Relaxed structures from a DFT study of cyclo[SiSiSi] adsorbed on Ir(111)

They can include metastable forms and reference structures, such as a clean host or a free molecule. Learned potentials proposed many of the starting structures, and made any amorphous part.

A slab (Ir96Si3), relaxed in rev-vdW-DF2 with the first 64 atoms held:
99
Lattice="10.9144 0 0 -5.4572 9.4522 0 0 0 25" pbc="T T F"
Ir 1.364 0.788 6
Ir 4.093 0.788 6
Ir 6.822 0.788 6
Ir 9.55 0.788 6
Ir 0 3.151 6
Ir 2.729 3.151 6
Ir 5.457 3.151 6
Ir 8.186 3.151 6
Ir -1.364 5.514 6
Ir 1.364 5.514 6
Ir 4.093 5.514 6
Ir 6.822 5.514 6
Ir -2.729 7.877 6
Ir 0 7.877 6
Ir 2.729 7.877 6
Ir 5.457 7.877 6
Ir 0 0 8.228
Ir 2.729 0 8.228
Ir 5.457 0 8.228
Ir 8.186 0 8.228
Ir -1.364 2.363 8.228
Ir 1.364 2.363 8.228
Ir 4.093 2.363 8.228
Ir 6.822 2.363 8.228
Ir -2.729 4.726 8.228
Ir 0 4.726 8.228
Ir 2.729 4.726 8.228
Ir 5.457 4.726 8.228
Ir -4.093 7.089 8.228
Ir -1.364 7.089 8.228
Ir 1.364 7.089 8.228
Ir 4.093 7.089 8.228
Ir 0 1.575 10.456
Ir 2.729 1.575 10.456
Ir 5.457 1.575 10.456
Ir 8.186 1.575 10.456
Ir -1.364 3.938 10.456
Ir 1.364 3.938 10.456
Ir 4.093 3.938 10.456
Ir 6.822 3.938 10.456
Ir -2.729 6.301 10.456
Ir 0 6.301 10.456
Ir 2.729 6.301 10.456
Ir 5.457 6.301 10.456
Ir -4.093 8.665 10.456
Ir -1.364 8.665 10.456
Ir 1.364 8.665 10.456
Ir 4.093 8.665 10.456
Ir 1.364 0.788 12.684
Ir 4.093 0.788 12.684
Ir 6.822 0.788 12.684
Ir 9.55 0.788 12.684
Ir 0 3.151 12.684
Ir 2.729 3.151 12.684
Ir 5.457 3.151 12.684
Ir 8.186 3.151 12.684
Ir -1.364 5.514 12.684
Ir 1.364 5.514 12.684
Ir 4.093 5.514 12.684
Ir 6.822 5.514 12.684
Ir -2.729 7.877 12.684
Ir 0 7.877 12.684
Ir 2.729 7.877 12.684
Ir 5.457 7.877 12.684
Ir 2.727 0.001 14.899
Ir 5.466 0.002 14.901
Ir -1.358 2.36 14.888
Ir 1.376 2.367 14.9
Ir 4.1 2.371 14.896
Ir 6.821 2.368 14.9
Ir 0.013 4.727 14.899
Ir 2.741 4.73 14.905
Ir 5.455 4.727 14.902
Ir 8.182 4.724 14.9
Ir -1.362 7.08 14.901
Ir 1.373 7.084 14.893
Ir 4.096 7.076 14.905
Ir 6.818 7.079 14.896
Ir 2.734 9.441 14.899
Ir 5.46 9.44 14.9
Ir 2.74 1.543 17.076
Ir 5.466 1.543 17.076
Ir 0.005 1.572 17.075
Ir 8.208 1.572 17.077
Ir -1.35 3.921 17.077
Ir -2.696 6.309 17.076
Ir -0.014 6.309 17.076
Ir -4.059 8.671 17.076
Ir -1.355 8.659 17.078
Ir 1.35 8.673 17.076
Ir 1.327 3.905 17.164
Ir 4.111 3.875 17.174
Ir 6.891 3.898 17.164
Ir 2.685 6.327 17.169
Ir 5.521 6.318 17.174
Ir 4.103 8.713 17.164
Si 2.663 4.672 18.965
Si 5.562 4.665 18.967
Si 4.107 7.173 18.964

A slab (Ir96Si3), relaxed in rev-vdW-DF2 with the first 64 atoms held:
99
Lattice="10.9144 0 0 -5.4572 9.4522 0 0 0 25" pbc="T T F"
Ir 1.364 0.788 6
Ir 4.093 0.788 6
Ir 6.822 0.788 6
Ir 9.55 0.788 6
Ir 0 3.151 6
Ir 2.729 3.151 6
Ir 5.457 3.151 6
Ir 8.186 3.151 6
Ir -1.364 5.514 6
Ir 1.364 5.514 6
Ir 4.093 5.514 6
Ir 6.822 5.514 6
Ir -2.729 7.877 6
Ir 0 7.877 6
Ir 2.729 7.877 6
Ir 5.457 7.877 6
Ir 0 0 8.228
Ir 2.729 0 8.228
Ir 5.457 0 8.228
Ir 8.186 0 8.228
Ir -1.364 2.363 8.228
Ir 1.364 2.363 8.228
Ir 4.093 2.363 8.228
Ir 6.822 2.363 8.228
Ir -2.729 4.726 8.228
Ir 0 4.726 8.228
Ir 2.729 4.726 8.228
Ir 5.457 4.726 8.228
Ir -4.093 7.089 8.228
Ir -1.364 7.089 8.228
Ir 1.364 7.089 8.228
Ir 4.093 7.089 8.228
Ir 0 1.575 10.456
Ir 2.729 1.575 10.456
Ir 5.457 1.575 10.456
Ir 8.186 1.575 10.456
Ir -1.364 3.938 10.456
Ir 1.364 3.938 10.456
Ir 4.093 3.938 10.456
Ir 6.822 3.938 10.456
Ir -2.729 6.301 10.456
Ir 0 6.301 10.456
Ir 2.729 6.301 10.456
Ir 5.457 6.301 10.456
Ir -4.093 8.665 10.456
Ir -1.364 8.665 10.456
Ir 1.364 8.665 10.456
Ir 4.093 8.665 10.456
Ir 1.364 0.788 12.684
Ir 4.093 0.788 12.684
Ir 6.822 0.788 12.684
Ir 9.55 0.788 12.684
Ir 0 3.151 12.684
Ir 2.729 3.151 12.684
Ir 5.457 3.151 12.684
Ir 8.186 3.151 12.684
Ir -1.364 5.514 12.684
Ir 1.364 5.514 12.684
Ir 4.093 5.514 12.684
Ir 6.822 5.514 12.684
Ir -2.729 7.877 12.684
Ir 0 7.877 12.684
Ir 2.729 7.877 12.684
Ir 5.457 7.877 12.684
Ir 0.017 0.005 14.895
Ir 8.18 0.003 14.896
Ir -1.361 2.367 14.905
Ir 1.371 2.376 14.896
Ir 4.097 2.36 14.933
Ir 6.823 2.37 14.895
Ir -2.721 4.726 14.885
Ir -0.003 4.728 14.882
Ir 2.721 4.714 14.896
Ir 5.47 4.713 14.898
Ir -4.083 7.084 14.905
Ir -1.361 7.082 14.885
Ir 1.363 7.085 14.905
Ir 4.097 7.072 14.895
Ir -2.711 9.448 14.898
Ir -0.005 9.447 14.895
Ir -0.012 1.558 17.075
Ir 8.221 1.555 17.079
Ir -1.354 3.94 17.073
Ir -2.715 6.294 17.072
Ir 0.003 6.292 17.073
Ir 2.738 6.321 17.075
Ir 5.468 6.317 17.078
Ir -4.101 8.648 17.078
Ir 1.4 8.644 17.079
Ir 4.11 8.655 17.072
Ir 2.703 1.55 17.198
Ir 5.506 1.547 17.186
Ir 1.35 3.947 17.166
Ir 6.86 3.94 17.166
Ir 4.102 3.973 17.198
Ir -1.346 8.63 17.166
Si 4.108 0.691 19.007
Si 2.648 3.197 19.009
Si 5.548 3.186 19.007
